Relaxed structures from a DFT study of the solute Al on the (0001) surface of Ru (P63/mmc); unreconstructed, on the vicinal (01-19) surface with terraces 10.5 Å wide on average, between A and B steps in turn, one Al per 8.1 Å of step

They can include metastable forms, forms that only their symmetry keeps from distorting, and reference structures, such as a clean host or a free molecule. Many lattices were held, and may come from another functional.

A slab (1 Al and 137 Ru atoms), relaxed in PBEsol with the first 69 atoms held:
138
Lattice="8.0601 0 0 4.0301 21.3647 0 0 0 24.2" pbc="T T F"
Ru 2.687 12.112 5.488
Ru 5.373 12.112 5.488
Ru 8.06 12.112 5.488
Ru 1.343 1.81 5.565
Ru 4.03 1.81 5.565
Ru 6.717 1.81 5.565
Ru 4.03 14.392 5.949
Ru 6.717 14.392 5.949
Ru 9.403 14.392 5.949
Ru 2.687 4.09 6.026
Ru 5.373 4.09 6.026
Ru 8.06 4.09 6.026
Ru 5.373 16.673 6.41
Ru 8.06 16.673 6.41
Ru 10.747 16.673 6.41
Ru 1.343 6.371 6.487
Ru 4.03 6.371 6.487
Ru 6.717 6.371 6.487
Ru 2.687 8.651 6.949
Ru 5.373 8.651 6.949
Ru 8.06 8.651 6.949
Ru 4.03 18.954 6.872
Ru 6.717 18.954 6.872
Ru 9.403 18.954 6.872
Ru 5.373 21.234 7.333
Ru 8.06 21.234 7.333
Ru 10.747 21.234 7.333
Ru 4.03 10.932 7.41
Ru 6.717 10.932 7.41
Ru 9.403 10.932 7.41
Ru 2.687 2.15 7.794
Ru 5.373 2.15 7.794
Ru 8.06 2.15 7.794
Ru 2.687 13.213 7.871
Ru 5.373 13.213 7.871
Ru 8.06 13.213 7.871
Ru 1.343 4.431 8.255
Ru 4.03 4.431 8.255
Ru 6.717 4.431 8.255
Ru 4.03 15.493 8.332
Ru 6.717 15.493 8.332
Ru 9.403 15.493 8.332
Ru 2.687 6.711 8.717
Ru 5.373 6.711 8.717
Ru 8.06 6.711 8.717
Ru 5.373 17.774 8.793
Ru 8.06 17.774 8.793
Ru 10.747 17.774 8.793
Ru 4.03 8.992 9.178
Ru 6.717 8.992 9.178
Ru 9.403 8.992 9.178
Ru 4.03 20.054 9.255
Ru 6.717 20.054 9.255
Ru 9.403 20.054 9.255
Ru 2.687 11.272 9.639
Ru 5.373 11.272 9.639
Ru 8.06 11.272 9.639
Ru 1.343 0.97 9.716
Ru 4.03 0.97 9.716
Ru 6.717 0.97 9.716
Ru 4.03 13.553 10.1
Ru 6.717 13.553 10.1
Ru 9.403 13.553 10.1
Ru 2.687 3.251 10.177
Ru 5.373 3.251 10.177
Ru 8.06 3.251 10.177
Ru 5.373 15.834 10.562
Ru 8.06 15.834 10.562
Ru 10.747 15.834 10.562
Ru 4.036 5.531 10.624
Ru 6.711 5.531 10.624
Ru 1.343 5.525 10.651
Ru 4.03 18.119 11.006
Ru 6.716 18.119 11.006
Ru 9.403 18.123 11.008
Ru 2.686 7.827 11.084
Ru 5.373 7.822 11.098
Ru 8.061 7.827 11.084
Ru 5.373 20.411 11.494
Ru 8.061 20.415 11.499
Ru 10.746 20.415 11.499
Ru 4.031 10.114 11.557
Ru 6.716 10.114 11.557
Ru 9.403 10.111 11.558
Ru 2.685 1.309 11.972
Ru 5.373 1.308 11.971
Ru 8.062 1.309 11.972
Ru 2.687 12.38 12.037
Ru 5.373 12.38 12.037
Ru 8.06 12.38 12.037
Ru 1.343 3.594 12.391
Ru 4.025 3.585 12.432
Ru 6.722 3.585 12.432
Ru 4.03 14.653 12.513
Ru 6.717 14.653 12.513
Ru 9.403 14.652 12.512
Ru 2.688 5.873 12.831
Ru 8.059 5.873 12.831
Ru 5.373 5.863 12.881
Ru 5.373 16.926 12.939
Ru 8.06 16.928 12.943
Ru 10.747 16.928 12.943
Ru 4.027 8.145 13.321
Ru 6.72 8.145 13.321
Ru 9.403 8.136 13.324
Ru 4.03 19.208 13.392
Ru 6.717 19.208 13.392
Ru 9.403 19.203 13.39
Ru 2.683 10.467 13.826
Ru 5.373 10.464 13.821
Ru 8.064 10.467 13.826
Ru 1.343 0.16 13.884
Ru 4.019 0.176 13.89
Ru 6.728 0.176 13.89
Ru 4.029 12.738 14.206
Ru 6.718 12.738 14.206
Ru 9.403 12.74 14.204
Ru 2.714 2.38 14.275
Ru 5.373 2.429 14.288
Ru 8.033 2.38 14.275
Ru 5.373 14.997 14.647
Ru 8.059 14.996 14.649
Ru 10.748 14.996 14.649
Ru 4.095 4.695 14.73
Ru 6.652 4.695 14.73
Al 1.343 4.672 14.872
Ru 4.03 17.309 15.097
Ru 6.717 17.309 15.097
Ru 9.403 17.308 15.099
Ru 2.702 7.026 15.169
Ru 5.373 7.01 15.153
Ru 8.045 7.026 15.169
Ru 5.373 19.47 15.495
Ru 8.062 19.468 15.491
Ru 10.745 19.468 15.491
Ru 4.028 9.164 15.578
Ru 6.718 9.164 15.578
Ru 9.403 9.157 15.588

A slab (1 Al and 137 Ru atoms), relaxed in PBEsol with the first 69 atoms held:
138
Lattice="8.0601 0 0 4.0301 21.3647 0 0 0 24.2" pbc="T T F"
Ru 2.687 12.112 5.488
Ru 5.373 12.112 5.488
Ru 8.06 12.112 5.488
Ru 1.343 1.81 5.565
Ru 4.03 1.81 5.565
Ru 6.717 1.81 5.565
Ru 4.03 14.392 5.949
Ru 6.717 14.392 5.949
Ru 9.403 14.392 5.949
Ru 2.687 4.09 6.026
Ru 5.373 4.09 6.026
Ru 8.06 4.09 6.026
Ru 5.373 16.673 6.41
Ru 8.06 16.673 6.41
Ru 10.747 16.673 6.41
Ru 1.343 6.371 6.487
Ru 4.03 6.371 6.487
Ru 6.717 6.371 6.487
Ru 2.687 8.651 6.949
Ru 5.373 8.651 6.949
Ru 8.06 8.651 6.949
Ru 4.03 18.954 6.872
Ru 6.717 18.954 6.872
Ru 9.403 18.954 6.872
Ru 5.373 21.234 7.333
Ru 8.06 21.234 7.333
Ru 10.747 21.234 7.333
Ru 4.03 10.932 7.41
Ru 6.717 10.932 7.41
Ru 9.403 10.932 7.41
Ru 2.687 2.15 7.794
Ru 5.373 2.15 7.794
Ru 8.06 2.15 7.794
Ru 2.687 13.213 7.871
Ru 5.373 13.213 7.871
Ru 8.06 13.213 7.871
Ru 1.343 4.431 8.255
Ru 4.03 4.431 8.255
Ru 6.717 4.431 8.255
Ru 4.03 15.493 8.332
Ru 6.717 15.493 8.332
Ru 9.403 15.493 8.332
Ru 2.687 6.711 8.717
Ru 5.373 6.711 8.717
Ru 8.06 6.711 8.717
Ru 5.373 17.774 8.793
Ru 8.06 17.774 8.793
Ru 10.747 17.774 8.793
Ru 4.03 8.992 9.178
Ru 6.717 8.992 9.178
Ru 9.403 8.992 9.178
Ru 4.03 20.054 9.255
Ru 6.717 20.054 9.255
Ru 9.403 20.054 9.255
Ru 2.687 11.272 9.639
Ru 5.373 11.272 9.639
Ru 8.06 11.272 9.639
Ru 1.343 0.97 9.716
Ru 4.03 0.97 9.716
Ru 6.717 0.97 9.716
Ru 4.03 13.553 10.1
Ru 6.717 13.553 10.1
Ru 9.403 13.553 10.1
Ru 2.687 3.251 10.177
Ru 5.373 3.251 10.177
Ru 8.06 3.251 10.177
Ru 5.373 15.834 10.562
Ru 8.06 15.834 10.562
Ru 10.747 15.834 10.562
Ru 1.342 5.529 10.636
Ru 4.031 5.529 10.636
Ru 6.717 5.532 10.641
Ru 4.03 18.12 11.008
Ru 6.717 18.122 11.01
Ru 9.404 18.12 11.008
Ru 2.687 7.823 11.087
Ru 5.378 7.82 11.09
Ru 8.056 7.82 11.09
Ru 4.028 10.111 11.549
Ru 9.406 10.111 11.549
Ru 5.375 20.416 11.494
Ru 8.059 20.416 11.494
Ru 10.747 20.414 11.492
Ru 6.717 10.116 11.564
Ru 2.687 1.312 11.966
Ru 5.373 1.311 11.966
Ru 8.061 1.311 11.966
Ru 2.687 12.391 12.005
Ru 5.368 12.376 12.045
Ru 8.066 12.376 12.045
Ru 1.341 3.584 12.423
Ru 4.033 3.584 12.423
Ru 6.717 3.584 12.427
Ru 4.03 14.653 12.512
Ru 6.717 14.651 12.508
Ru 9.403 14.653 12.512
Ru 2.687 5.857 12.871
Ru 5.369 5.873 12.882
Ru 8.065 5.873 12.882
Ru 5.375 16.929 12.942
Ru 8.058 16.929 12.942
Ru 10.747 16.933 12.939
Ru 4.036 8.116 13.31
Ru 6.717 8.143 13.329
Ru 9.397 8.116 13.31
Ru 4.03 19.213 13.393
Ru 6.717 19.213 13.398
Ru 9.403 19.213 13.393
Ru 5.414 10.466 13.844
Ru 8.019 10.466 13.844
Ru 1.344 0.163 13.882
Ru 4.029 0.163 13.882
Ru 6.717 0.155 13.881
Al 2.687 10.508 13.876
Ru 6.717 12.743 14.221
Ru 4.066 12.784 14.228
Ru 9.367 12.784 14.228
Ru 2.687 2.427 14.267
Ru 5.376 2.424 14.271
Ru 8.058 2.424 14.271
Ru 5.363 14.983 14.642
Ru 8.07 14.983 14.642
Ru 10.747 15.007 14.646
Ru 1.342 4.688 14.727
Ru 4.032 4.688 14.727
Ru 6.717 4.685 14.721
Ru 2.687 6.977 15.144
Ru 4.036 17.309 15.096
Ru 6.717 17.322 15.1
Ru 9.398 17.309 15.096
Ru 5.356 6.998 15.17
Ru 8.078 6.998 15.17
Ru 5.371 19.462 15.5
Ru 8.063 19.462 15.5
Ru 10.747 19.466 15.498
Ru 4.035 9.141 15.591
Ru 9.399 9.141 15.591
Ru 6.717 9.164 15.604

A slab (1 Al and 137 Ru atoms), relaxed in PBEsol with the first 69 atoms held:
138
Lattice="8.0601 0 0 4.0301 21.3647 0 0 0 24.2" pbc="T T F"
Ru 2.687 12.112 5.488
Ru 5.373 12.112 5.488
Ru 8.06 12.112 5.488
Ru 1.343 1.81 5.565
Ru 4.03 1.81 5.565
Ru 6.717 1.81 5.565
Ru 4.03 14.392 5.949
Ru 6.717 14.392 5.949
Ru 9.403 14.392 5.949
Ru 2.687 4.09 6.026
Ru 5.373 4.09 6.026
Ru 8.06 4.09 6.026
Ru 5.373 16.673 6.41
Ru 8.06 16.673 6.41
Ru 10.747 16.673 6.41
Ru 1.343 6.371 6.487
Ru 4.03 6.371 6.487
Ru 6.717 6.371 6.487
Ru 2.687 8.651 6.949
Ru 5.373 8.651 6.949
Ru 8.06 8.651 6.949
Ru 4.03 18.954 6.872
Ru 6.717 18.954 6.872
Ru 9.403 18.954 6.872
Ru 5.373 21.234 7.333
Ru 8.06 21.234 7.333
Ru 10.747 21.234 7.333
Ru 4.03 10.932 7.41
Ru 6.717 10.932 7.41
Ru 9.403 10.932 7.41
Ru 2.687 2.15 7.794
Ru 5.373 2.15 7.794
Ru 8.06 2.15 7.794
Ru 2.687 13.213 7.871
Ru 5.373 13.213 7.871
Ru 8.06 13.213 7.871
Ru 1.343 4.431 8.255
Ru 4.03 4.431 8.255
Ru 6.717 4.431 8.255
Ru 4.03 15.493 8.332
Ru 6.717 15.493 8.332
Ru 9.403 15.493 8.332
Ru 2.687 6.711 8.717
Ru 5.373 6.711 8.717
Ru 8.06 6.711 8.717
Ru 5.373 17.774 8.793
Ru 8.06 17.774 8.793
Ru 10.747 17.774 8.793
Ru 4.03 8.992 9.178
Ru 6.717 8.992 9.178
Ru 9.403 8.992 9.178
Ru 4.03 20.054 9.255
Ru 6.717 20.054 9.255
Ru 9.403 20.054 9.255
Ru 2.687 11.272 9.639
Ru 5.373 11.272 9.639
Ru 8.06 11.272 9.639
Ru 1.343 0.97 9.716
Ru 4.03 0.97 9.716
Ru 6.717 0.97 9.716
Ru 4.03 13.553 10.1
Ru 6.717 13.553 10.1
Ru 9.403 13.553 10.1
Ru 2.687 3.251 10.177
Ru 5.373 3.251 10.177
Ru 8.06 3.251 10.177
Ru 5.373 15.834 10.562
Ru 8.06 15.834 10.562
Ru 10.747 15.834 10.562
Ru 1.343 5.531 10.638
Ru 4.028 5.527 10.635
Ru 6.719 5.527 10.635
Ru 4.03 18.12 11.007
Ru 6.717 18.12 11.007
Ru 9.403 18.12 11.009
Ru 2.691 7.819 11.085
Ru 5.373 7.824 11.102
Ru 8.056 7.819 11.085
Ru 5.373 20.414 11.495
Ru 8.059 20.41 11.495
Ru 10.748 20.41 11.495
Ru 4.038 10.114 11.556
Ru 6.709 10.114 11.556
Ru 9.403 10.112 11.569
Ru 2.684 1.31 11.965
Ru 5.373 1.312 11.963
Ru 8.063 1.31 11.965
Ru 2.685 12.389 12.033
Ru 5.373 12.375 12.047
Ru 8.062 12.389 12.033
Ru 1.343 3.582 12.424
Ru 4.032 3.583 12.43
Ru 6.714 3.583 12.43
Ru 9.403 14.648 12.513
Ru 4.034 14.658 12.51
Ru 6.713 14.658 12.51
Ru 2.689 5.868 12.876
Ru 5.373 5.868 12.872
Ru 8.058 5.868 12.876
Ru 5.373 16.929 12.939
Ru 8.061 16.931 12.943
Ru 10.746 16.931 12.943
Ru 4.018 8.14 13.322
Ru 6.728 8.14 13.322
Ru 9.403 8.146 13.271
Ru 4.03 19.21 13.395
Ru 6.717 19.21 13.395
Ru 9.403 19.208 13.394
Ru 2.683 10.472 13.787
Ru 5.373 10.468 13.839
Ru 8.064 10.472 13.787
Ru 1.343 0.156 13.879
Ru 4.026 0.171 13.883
Ru 6.721 0.171 13.883
Ru 4.03 12.748 14.206
Ru 6.716 12.748 14.206
Ru 9.403 12.735 14.196
Ru 2.698 2.42 14.273
Ru 5.373 2.392 14.269
Ru 8.049 2.42 14.273
Ru 5.373 14.995 14.648
Ru 8.058 15.001 14.648
Ru 10.749 15.001 14.648
Ru 1.343 4.702 14.719
Ru 4.015 4.722 14.725
Ru 6.731 4.722 14.725
Ru 4.028 17.309 15.097
Ru 6.719 17.309 15.097
Ru 9.403 17.309 15.099
Ru 2.709 6.931 15.167
Ru 8.038 6.931 15.167
Ru 5.373 7.007 15.172
Ru 5.373 19.466 15.498
Ru 8.06 19.468 15.495
Ru 10.747 19.468 15.495
Ru 4.068 9.177 15.583
Ru 6.679 9.177 15.583
Al 9.403 9.192 15.67

A slab (1 Al and 138 Ru atoms), relaxed in PBEsol with the first 69 atoms held:
139
Lattice="8.0601 0 0 4.0301 21.3647 0 0 0 24.2" pbc="T T F"
Ru 2.687 12.112 5.488
Ru 5.373 12.112 5.488
Ru 8.06 12.112 5.488
Ru 1.343 1.81 5.565
Ru 4.03 1.81 5.565
Ru 6.717 1.81 5.565
Ru 4.03 14.392 5.949
Ru 6.717 14.392 5.949
Ru 9.403 14.392 5.949
Ru 2.687 4.09 6.026
Ru 5.373 4.09 6.026
Ru 8.06 4.09 6.026
Ru 5.373 16.673 6.41
Ru 8.06 16.673 6.41
Ru 10.747 16.673 6.41
Ru 1.343 6.371 6.487
Ru 4.03 6.371 6.487
Ru 6.717 6.371 6.487
Ru 2.687 8.651 6.949
Ru 5.373 8.651 6.949
Ru 8.06 8.651 6.949
Ru 4.03 18.954 6.872
Ru 6.717 18.954 6.872
Ru 9.403 18.954 6.872
Ru 5.373 21.234 7.333
Ru 8.06 21.234 7.333
Ru 10.747 21.234 7.333
Ru 4.03 10.932 7.41
Ru 6.717 10.932 7.41
Ru 9.403 10.932 7.41
Ru 2.687 2.15 7.794
Ru 5.373 2.15 7.794
Ru 8.06 2.15 7.794
Ru 2.687 13.213 7.871
Ru 5.373 13.213 7.871
Ru 8.06 13.213 7.871
Ru 1.343 4.431 8.255
Ru 4.03 4.431 8.255
Ru 6.717 4.431 8.255
Ru 4.03 15.493 8.332
Ru 6.717 15.493 8.332
Ru 9.403 15.493 8.332
Ru 2.687 6.711 8.717
Ru 5.373 6.711 8.717
Ru 8.06 6.711 8.717
Ru 5.373 17.774 8.793
Ru 8.06 17.774 8.793
Ru 10.747 17.774 8.793
Ru 4.03 8.992 9.178
Ru 6.717 8.992 9.178
Ru 9.403 8.992 9.178
Ru 4.03 20.054 9.255
Ru 6.717 20.054 9.255
Ru 9.403 20.054 9.255
Ru 2.687 11.272 9.639
Ru 5.373 11.272 9.639
Ru 8.06 11.272 9.639
Ru 1.343 0.97 9.716
Ru 4.03 0.97 9.716
Ru 6.717 0.97 9.716
Ru 4.03 13.553 10.1
Ru 6.717 13.553 10.1
Ru 9.403 13.553 10.1
Ru 2.687 3.251 10.177
Ru 5.373 3.251 10.177
Ru 8.06 3.251 10.177
Ru 5.373 15.834 10.562
Ru 8.06 15.834 10.562
Ru 10.747 15.834 10.562
Ru 1.343 5.532 10.638
Ru 4.03 5.531 10.637
Ru 6.717 5.532 10.638
Ru 4.03 18.12 11.008
Ru 6.717 18.122 11.011
Ru 9.404 18.122 11.011
Ru 2.686 7.818 11.094
Ru 5.374 7.818 11.094
Ru 8.06 7.822 11.094
Ru 5.373 20.414 11.495
Ru 8.06 20.417 11.494
Ru 10.747 20.414 11.495
Ru 4.03 10.113 11.57
Ru 6.699 10.108 11.551
Ru 9.421 10.108 11.551
Ru 2.685 1.313 11.966
Ru 5.375 1.313 11.966
Ru 8.06 1.312 11.965
Ru 2.693 12.377 12.04
Ru 5.367 12.377 12.04
Ru 8.06 12.388 12.047
Ru 1.341 3.588 12.427
Ru 4.03 3.59 12.426
Ru 6.72 3.588 12.427
Ru 4.03 14.654 12.511
Ru 6.721 14.659 12.509
Ru 9.399 14.659 12.509
Ru 2.687 5.86 12.878
Ru 5.373 5.86 12.878
Ru 8.06 5.875 12.887
Ru 5.37 16.932 12.943
Ru 8.06 16.928 12.948
Ru 10.75 16.932 12.943
Ru 4.03 8.133 13.324
Ru 6.711 8.15 13.323
Ru 9.409 8.15 13.323
Ru 4.03 19.214 13.396
Ru 6.72 19.213 13.398
Ru 9.4 19.213 13.398
Ru 8.06 10.416 13.717
Ru 2.688 10.465 13.819
Ru 5.372 10.465 13.819
Ru 1.343 0.163 13.883
Ru 4.03 0.163 13.879
Ru 6.717 0.163 13.883
Ru 4.03 12.749 14.212
Ru 6.676 12.758 14.244
Ru 9.444 12.758 14.244
Ru 2.686 2.429 14.271
Ru 5.374 2.429 14.271
Ru 8.06 2.427 14.273
Ru 5.372 14.998 14.648
Ru 10.748 14.998 14.648
Ru 1.342 4.693 14.728
Ru 4.03 4.694 14.728
Ru 6.718 4.693 14.728
Ru 8.06 15.012 14.658
Ru 4.03 17.321 15.1
Ru 6.715 17.309 15.099
Ru 9.405 17.309 15.099
Ru 2.687 7.002 15.164
Ru 5.373 7.002 15.164
Ru 8.06 7.036 15.174
Ru 5.375 19.47 15.499
Ru 8.06 19.465 15.502
Ru 10.745 19.47 15.499
Ru 4.03 9.168 15.58
Ru 6.704 9.188 15.618
Ru 9.417 9.188 15.618
Al 8.06 11.446 15.999

A slab (1 Al and 137 Ru atoms), relaxed in PBEsol with the first 69 atoms held:
138
Lattice="8.0601 0 0 4.0301 21.3647 0 0 0 24.2" pbc="T T F"
Ru 2.687 12.112 5.488
Ru 5.373 12.112 5.488
Ru 8.06 12.112 5.488
Ru 1.343 1.81 5.565
Ru 4.03 1.81 5.565
Ru 6.717 1.81 5.565
Ru 4.03 14.392 5.949
Ru 6.717 14.392 5.949
Ru 9.403 14.392 5.949
Ru 2.687 4.09 6.026
Ru 5.373 4.09 6.026
Ru 8.06 4.09 6.026
Ru 5.373 16.673 6.41
Ru 8.06 16.673 6.41
Ru 10.747 16.673 6.41
Ru 1.343 6.371 6.487
Ru 4.03 6.371 6.487
Ru 6.717 6.371 6.487
Ru 2.687 8.651 6.949
Ru 5.373 8.651 6.949
Ru 8.06 8.651 6.949
Ru 4.03 18.954 6.872
Ru 6.717 18.954 6.872
Ru 9.403 18.954 6.872
Ru 5.373 21.234 7.333
Ru 8.06 21.234 7.333
Ru 10.747 21.234 7.333
Ru 4.03 10.932 7.41
Ru 6.717 10.932 7.41
Ru 9.403 10.932 7.41
Ru 2.687 2.15 7.794
Ru 5.373 2.15 7.794
Ru 8.06 2.15 7.794
Ru 2.687 13.213 7.871
Ru 5.373 13.213 7.871
Ru 8.06 13.213 7.871
Ru 1.343 4.431 8.255
Ru 4.03 4.431 8.255
Ru 6.717 4.431 8.255
Ru 4.03 15.493 8.332
Ru 6.717 15.493 8.332
Ru 9.403 15.493 8.332
Ru 2.687 6.711 8.717
Ru 5.373 6.711 8.717
Ru 8.06 6.711 8.717
Ru 5.373 17.774 8.793
Ru 8.06 17.774 8.793
Ru 10.747 17.774 8.793
Ru 4.03 8.992 9.178
Ru 6.717 8.992 9.178
Ru 9.403 8.992 9.178
Ru 4.03 20.054 9.255
Ru 6.717 20.054 9.255
Ru 9.403 20.054 9.255
Ru 2.687 11.272 9.639
Ru 5.373 11.272 9.639
Ru 8.06 11.272 9.639
Ru 1.343 0.97 9.716
Ru 4.03 0.97 9.716
Ru 6.717 0.97 9.716
Ru 4.03 13.553 10.1
Ru 6.717 13.553 10.1
Ru 9.403 13.553 10.1
Ru 2.687 3.251 10.177
Ru 5.373 3.251 10.177
Ru 8.06 3.251 10.177
Ru 5.373 15.834 10.562
Ru 8.06 15.834 10.562
Ru 10.747 15.834 10.562
Ru 1.343 5.526 10.639
Ru 4.031 5.532 10.637
Ru 6.716 5.532 10.637
Ru 4.03 18.121 11.012
Ru 6.717 18.121 11.012
Ru 9.403 18.117 11.01
Ru 2.685 7.822 11.093
Ru 5.373 7.823 11.093
Ru 8.061 7.822 11.093
Ru 5.373 20.415 11.475
Ru 8.054 20.417 11.504
Ru 10.753 20.417 11.504
Ru 4.029 10.114 11.559
Ru 6.718 10.114 11.559
Ru 9.403 10.116 11.558
Ru 2.687 1.309 11.931
Ru 8.06 1.309 11.931
Ru 5.373 1.311 11.96
Ru 2.686 12.379 12.035
Ru 5.373 12.38 12.034
Ru 8.061 12.379 12.035
Ru 1.343 3.586 12.433
Ru 4.028 3.589 12.422
Ru 6.719 3.589 12.422
Ru 4.032 14.652 12.513
Ru 6.715 14.652 12.513
Ru 9.403 14.654 12.515
Ru 2.684 5.866 12.873
Ru 5.373 5.87 12.876
Ru 8.063 5.866 12.873
Ru 5.373 16.926 12.944
Ru 8.061 16.932 12.943
Ru 10.746 16.932 12.943
Ru 4.032 8.14 13.32
Ru 6.715 8.14 13.32
Ru 9.403 8.141 13.323
Ru 4.027 19.211 13.414
Ru 6.72 19.211 13.414
Ru 9.403 19.209 13.395
Ru 2.684 10.465 13.825
Ru 5.373 10.464 13.821
Ru 8.063 10.465 13.825
Ru 4.06 0.157 13.893
Ru 6.687 0.157 13.893
Al 1.343 0.157 14.026
Ru 4.029 12.736 14.204
Ru 6.717 12.736 14.204
Ru 9.403 12.735 14.205
Ru 5.373 2.429 14.262
Ru 2.716 2.477 14.284
Ru 8.031 2.477 14.284
Ru 5.373 14.969 14.647
Ru 8.06 14.992 14.647
Ru 10.746 14.992 14.647
Ru 1.343 4.684 14.733
Ru 4.017 4.676 14.718
Ru 6.73 4.676 14.718
Ru 4.023 17.293 15.096
Ru 6.724 17.293 15.096
Ru 9.403 17.311 15.105
Ru 2.693 7.013 15.163
Ru 5.373 7.023 15.165
Ru 8.054 7.013 15.163
Ru 8.063 19.441 15.508
Ru 10.744 19.441 15.508
Ru 4.027 9.166 15.584
Ru 6.72 9.166 15.584
Ru 9.403 9.169 15.585
Ru 5.373 19.381 15.568

A slab (1 Al and 137 Ru atoms), relaxed in PBEsol with the first 69 atoms held:
138
Lattice="8.0601 0 0 4.0301 21.3647 0 0 0 24.2" pbc="T T F"
Ru 2.687 12.112 5.488
Ru 5.373 12.112 5.488
Ru 8.06 12.112 5.488
Ru 1.343 1.81 5.565
Ru 4.03 1.81 5.565
Ru 6.717 1.81 5.565
Ru 4.03 14.392 5.949
Ru 6.717 14.392 5.949
Ru 9.403 14.392 5.949
Ru 2.687 4.09 6.026
Ru 5.373 4.09 6.026
Ru 8.06 4.09 6.026
Ru 5.373 16.673 6.41
Ru 8.06 16.673 6.41
Ru 10.747 16.673 6.41
Ru 1.343 6.371 6.487
Ru 4.03 6.371 6.487
Ru 6.717 6.371 6.487
Ru 2.687 8.651 6.949
Ru 5.373 8.651 6.949
Ru 8.06 8.651 6.949
Ru 4.03 18.954 6.872
Ru 6.717 18.954 6.872
Ru 9.403 18.954 6.872
Ru 5.373 21.234 7.333
Ru 8.06 21.234 7.333
Ru 10.747 21.234 7.333
Ru 4.03 10.932 7.41
Ru 6.717 10.932 7.41
Ru 9.403 10.932 7.41
Ru 2.687 2.15 7.794
Ru 5.373 2.15 7.794
Ru 8.06 2.15 7.794
Ru 2.687 13.213 7.871
Ru 5.373 13.213 7.871
Ru 8.06 13.213 7.871
Ru 1.343 4.431 8.255
Ru 4.03 4.431 8.255
Ru 6.717 4.431 8.255
Ru 4.03 15.493 8.332
Ru 6.717 15.493 8.332
Ru 9.403 15.493 8.332
Ru 2.687 6.711 8.717
Ru 5.373 6.711 8.717
Ru 8.06 6.711 8.717
Ru 5.373 17.774 8.793
Ru 8.06 17.774 8.793
Ru 10.747 17.774 8.793
Ru 4.03 8.992 9.178
Ru 6.717 8.992 9.178
Ru 9.403 8.992 9.178
Ru 4.03 20.054 9.255
Ru 6.717 20.054 9.255
Ru 9.403 20.054 9.255
Ru 2.687 11.272 9.639
Ru 5.373 11.272 9.639
Ru 8.06 11.272 9.639
Ru 1.343 0.97 9.716
Ru 4.03 0.97 9.716
Ru 6.717 0.97 9.716
Ru 4.03 13.553 10.1
Ru 6.717 13.553 10.1
Ru 9.403 13.553 10.1
Ru 2.687 3.251 10.177
Ru 5.373 3.251 10.177
Ru 8.06 3.251 10.177
Ru 5.373 15.834 10.562
Ru 8.06 15.834 10.562
Ru 10.747 15.834 10.562
Ru 1.343 5.532 10.637
Ru 4.03 5.532 10.637
Ru 6.717 5.53 10.638
Ru 4.024 18.117 11.001
Ru 6.717 18.117 11.015
Ru 9.41 18.117 11.001
Ru 2.687 7.821 11.093
Ru 5.373 7.823 11.092
Ru 8.061 7.823 11.092
Ru 5.377 20.417 11.486
Ru 8.056 20.417 11.486
Ru 10.747 20.411 11.509
Ru 4.029 10.114 11.558
Ru 6.717 10.113 11.557
Ru 9.404 10.114 11.558
Ru 2.687 1.308 11.971
Ru 5.368 1.316 11.97
Ru 8.065 1.316 11.97
Ru 2.687 12.379 12.038
Ru 5.373 12.38 12.037
Ru 8.061 12.38 12.037
Ru 1.342 3.588 12.424
Ru 4.032 3.588 12.424
Ru 6.717 3.584 12.428
Ru 4.032 14.652 12.509
Ru 6.717 14.653 12.511
Ru 9.402 14.652 12.509
Ru 2.687 5.864 12.874
Ru 5.374 5.866 12.875
Ru 8.06 5.866 12.875
Ru 5.369 16.924 12.946
Ru 8.064 16.924 12.946
Ru 10.747 16.93 12.952
Ru 4.03 8.138 13.32
Ru 6.717 8.139 13.319
Ru 9.403 8.138 13.32
Ru 4.023 19.221 13.369
Ru 6.717 19.227 13.376
Ru 9.41 19.221 13.369
Ru 2.687 10.461 13.818
Ru 5.37 10.47 13.826
Ru 8.064 10.47 13.826
Ru 1.347 0.162 13.871
Ru 4.027 0.162 13.871
Ru 6.717 0.174 13.863
Ru 4.033 12.734 14.202
Ru 6.717 12.704 14.2
Ru 9.401 12.734 14.202
Ru 2.687 2.435 14.27
Ru 5.369 2.438 14.277
Ru 8.064 2.438 14.277
Ru 5.362 15.02 14.648
Ru 8.072 15.02 14.648
Ru 1.343 4.694 14.725
Ru 4.03 4.694 14.725
Ru 6.717 4.689 14.729
Ru 10.747 15.004 14.659
Ru 4.07 17.232 15.094
Ru 9.364 17.232 15.094
Ru 6.717 17.339 15.092
Ru 2.687 7.01 15.162
Ru 5.373 7.014 15.161
Ru 8.06 7.014 15.161
Ru 5.391 19.478 15.5
Ru 8.042 19.478 15.5
Ru 4.031 9.17 15.582
Ru 6.717 9.171 15.581
Ru 9.402 9.17 15.582
Al 10.747 19.451 15.605
